Relaxed structures: P63/mmc SrAgP(10-10) on Pnnm FeAs2(101)

2 cells of SrAgP(10-10) on 2 of FeAs2(101), with [1-210] along [1-1-1]; the film is strained by +2.2% and −4.1% in the plane and +1.0% along its normal. The learned potential PET-MAD placed the film on the substrate, for up to three pairs of terminations. DFT then relaxed up to 6 Å on each side of the interface, with the rest of the substrate held and the rest of the film rigid, and the same atoms of each slab alone.

The interface (24 Ag, 72 As, 36 Fe, 24 P and 24 Sr atoms), relaxed in r2SCAN+rVV10:
180
Lattice="5.9521 5.9724 0 -5.9521 5.9724 0 0 0 60.48" pbc="T T F"
As 0.867 1.219 6.992
As -3.843 4.206 6.986
As 2.109 4.206 6.986
As 0.867 7.192 6.992
Fe 0.061 5.087 7.415
Fe -3.034 8.074 7.417
Fe 2.918 8.074 7.417
Fe 0.061 11.059 7.415
As -0.834 2.955 7.563
As -2.14 5.944 7.563
As 3.812 5.944 7.563
As -0.834 8.928 7.563
As 2.159 2.828 9.43
As -5.133 5.809 9.43
As 0.819 5.809 9.43
As 2.159 8.8 9.43
Fe -0.011 3.637 9.865
Fe -2.964 6.624 9.863
Fe 2.988 6.624 9.863
Fe -0.011 9.609 9.865
As -0.828 1.507 10.268
As -2.146 4.496 10.269
As 3.806 4.496 10.269
As -0.828 7.479 10.268
As 0.818 4.431 11.905
As -3.794 7.417 11.905
As 2.158 7.417 11.905
As 0.818 10.403 11.905
Fe 0 2.266 12.354
Fe -2.976 5.252 12.354
Fe 2.976 5.252 12.354
Fe 0 8.238 12.354
As -2.158 3.087 12.802
As -0.818 6.073 12.802
As 5.134 6.073 12.802
As -2.158 9.059 12.802
As 0.818 3.058 14.418
As -3.794 6.044 14.418
As 2.158 6.044 14.418
As 0.818 9.03 14.418
Fe 0 0.893 14.867
Fe -2.976 3.879 14.867
Fe 2.976 3.879 14.867
Fe 0 6.865 14.867
As -0.818 4.7 15.315
As -2.158 7.686 15.315
As 3.794 7.686 15.315
As -0.818 10.672 15.315
As 0.818 1.685 16.931
As -3.794 4.671 16.931
As 2.158 4.671 16.931
As 0.818 7.657 16.931
Fe 0 5.492 17.38
Fe -2.976 8.478 17.38
Fe 2.976 8.478 17.38
Fe 0 11.464 17.38
As -0.818 3.327 17.828
As -2.158 6.313 17.828
As 3.794 6.313 17.828
As -0.818 9.299 17.828
As 2.158 3.298 19.444
As -5.134 6.284 19.444
As 0.818 6.284 19.444
As 2.158 9.27 19.444
Fe 0 4.119 19.893
Fe -2.976 7.105 19.893
Fe 2.976 7.105 19.893
Fe 0 10.091 19.893
As -0.818 1.954 20.341
As -2.158 4.94 20.341
As 3.794 4.94 20.341
As -0.818 7.926 20.341
As 0.818 4.911 21.957
As -3.794 7.897 21.957
As 2.158 7.897 21.957
As 0.818 10.884 21.957
Fe 0 2.746 22.405
Fe -2.976 5.732 22.405
Fe 2.976 5.732 22.405
Fe 0 8.718 22.405
As -2.158 3.567 22.854
As -0.818 6.553 22.854
As 5.134 6.553 22.854
As -2.158 9.539 22.854
As 0.822 3.527 24.486
As -3.794 6.52 24.481
As 2.147 6.498 24.476
As 0.822 9.518 24.462
Fe 0.017 1.383 24.911
Fe -2.99 4.385 24.922
Fe 2.963 4.375 24.926
Fe 0.011 7.359 24.918
As -2.159 2.168 25.283
As -0.83 5.205 25.33
As 5.12 5.177 25.346
As -2.146 8.173 25.346
As 0.805 8.118 27.028
As 0.889 2.023 27.12
As -3.815 5.069 27.1
As 2.142 5.026 27.163
Fe -2.909 2.939 27.279
Fe -0.026 5.95 27.39
Fe -2.902 8.895 27.352
Fe -0.062 11.872 27.351
As -0.812 3.726 27.593
As 3.839 6.77 27.771
As -2.179 6.814 27.892
As -0.832 9.787 27.928
Ag 1.87 7.936 29.428
Ag -1.126 5.064 29.675
P -2.683 3.542 30.746
P 0.381 6.565 30.798
Sr 0.211 9.637 31.593
Sr 3.355 6.513 31.811
Sr -2.738 6.659 31.754
Sr 0.355 3.547 31.895
P 0.33 0.576 32.985
P 3.306 3.561 32.995
Ag -2.727 3.585 33.187
Ag 0.305 6.59 33.229
Ag 1.815 2.064 34.381
Ag 4.802 5.046 34.358
P -1.189 5.055 34.422
P 1.819 8.037 34.461
Sr -1.175 2.071 35.66
Sr -4.152 5.061 35.658
Sr 1.801 5.057 35.66
Sr -1.176 8.047 35.658
P 1.804 2.071 36.901
Ag -1.177 5.06 36.941
P 4.78 5.058 36.901
Ag 1.799 8.047 36.941
Ag 0.312 0.582 38.22
Ag 3.288 3.568 38.22
P -2.661 3.565 38.26
P 0.315 6.551 38.26
Sr 0.313 3.564 39.503
Sr -2.664 6.554 39.502
Sr 3.289 6.55 39.503
Sr 0.312 9.54 39.502
P 0.316 0.578 40.744
P 3.292 3.564 40.744
Ag -2.665 3.567 40.784
Ag 0.311 6.554 40.784
Ag 1.8 2.075 42.063
P -1.173 5.058 42.103
Ag 4.776 5.061 42.063
P 1.803 8.044 42.103
Sr -1.175 2.071 43.346
Sr -4.152 5.061 43.344
Sr 1.801 5.057 43.346
Sr -1.176 8.047 43.344
P 1.804 2.071 44.587
Ag -1.177 5.06 44.627
P 4.78 5.058 44.587
Ag 1.799 8.047 44.627
Ag 0.312 0.582 45.906
P -2.661 3.565 45.946
Ag 3.288 3.568 45.906
P 0.315 6.551 45.946
Sr 0.313 3.564 47.189
Sr -2.664 6.554 47.188
Sr 3.289 6.55 47.189
Sr 0.312 9.54 47.188
P 0.315 0.579 48.421
P 3.291 3.565 48.421
Ag -2.663 3.567 48.476
Ag 0.313 6.553 48.476
Ag 1.796 2.077 49.72
Ag 4.772 5.063 49.72
P -1.171 5.059 49.896
P 1.805 8.045 49.896
Sr -1.187 2.081 50.965
Sr -4.135 5.052 50.962
Sr 1.789 5.067 50.965
Sr -1.159 8.038 50.962
P 1.813 2.07 52.23
P 4.789 5.057 52.23
Ag 0.317 0.583 53.312
Ag 3.293 3.569 53.312

The strained slab of P63/mmc SrAgP(10-10) alone (24 Ag, 24 P and 24 Sr atoms), relaxed in r2SCAN+rVV10:
72
Lattice="5.9521 5.9724 0 -5.9521 5.9724 0 0 0 38.4" pbc="T T F"
Ag -1.172 5.227 7.314
Ag 1.804 8.213 7.314
P -2.659 3.732 8.392
P 0.318 6.718 8.392
Sr 0.325 3.725 9.651
Sr -2.671 6.725 9.652
Sr 3.301 6.711 9.651
Sr 0.305 9.711 9.652
P 0.315 0.746 10.747
P 3.291 3.732 10.747
Ag -2.662 3.733 10.896
Ag 0.315 6.719 10.896
Ag 1.802 2.239 12.153
P -1.173 5.225 12.203
Ag 4.778 5.226 12.153
P 1.803 8.211 12.203
Sr -1.173 2.238 13.436
Sr -4.15 5.227 13.435
Sr 1.803 5.224 13.436
Sr -1.174 8.213 13.435
P 1.806 2.238 14.678
Ag -1.176 5.227 14.718
P 4.782 5.224 14.678
Ag 1.8 8.213 14.718
Ag 0.313 0.749 15.997
P -2.66 3.731 16.037
Ag 3.289 3.735 15.997
P 0.316 6.717 16.037
Sr 0.314 3.731 17.279
Sr -2.662 6.72 17.278
Sr 3.291 6.717 17.279
Sr 0.314 9.706 17.278
P 0.318 0.745 18.521
P 3.294 3.731 18.521
Ag -2.664 3.734 18.561
Ag 0.312 6.72 18.561
Ag 1.801 2.242 19.84
Ag 4.777 5.228 19.84
P -1.172 5.224 19.88
P 1.804 8.211 19.88
Sr -1.173 2.238 21.122
Sr -4.15 5.227 21.121
Sr 1.803 5.224 21.122
Sr -1.174 8.213 21.121
P 1.806 2.238 22.364
Ag -1.176 5.227 22.404
P 4.782 5.224 22.364
Ag 1.8 8.213 22.404
Ag 0.313 0.749 23.683
P -2.66 3.731 23.723
Ag 3.289 3.735 23.683
P 0.316 6.717 23.723
Sr 0.314 3.731 24.965
Sr -2.662 6.72 24.964
Sr 3.291 6.717 24.965
Sr 0.314 9.706 24.964
P 0.316 0.746 26.198
P 3.292 3.732 26.198
Ag -2.661 3.734 26.253
Ag 0.315 6.72 26.253
Ag 1.798 2.243 27.497
Ag 4.774 5.23 27.497
P -1.17 5.225 27.673
P 1.806 8.211 27.673
Sr -1.185 2.247 28.741
Sr -4.134 5.218 28.739
Sr 1.791 5.234 28.741
Sr -1.158 8.204 28.739
P 1.815 2.237 30.006
P 4.791 5.223 30.006
Ag 0.319 0.749 31.089
Ag 3.295 3.735 31.089
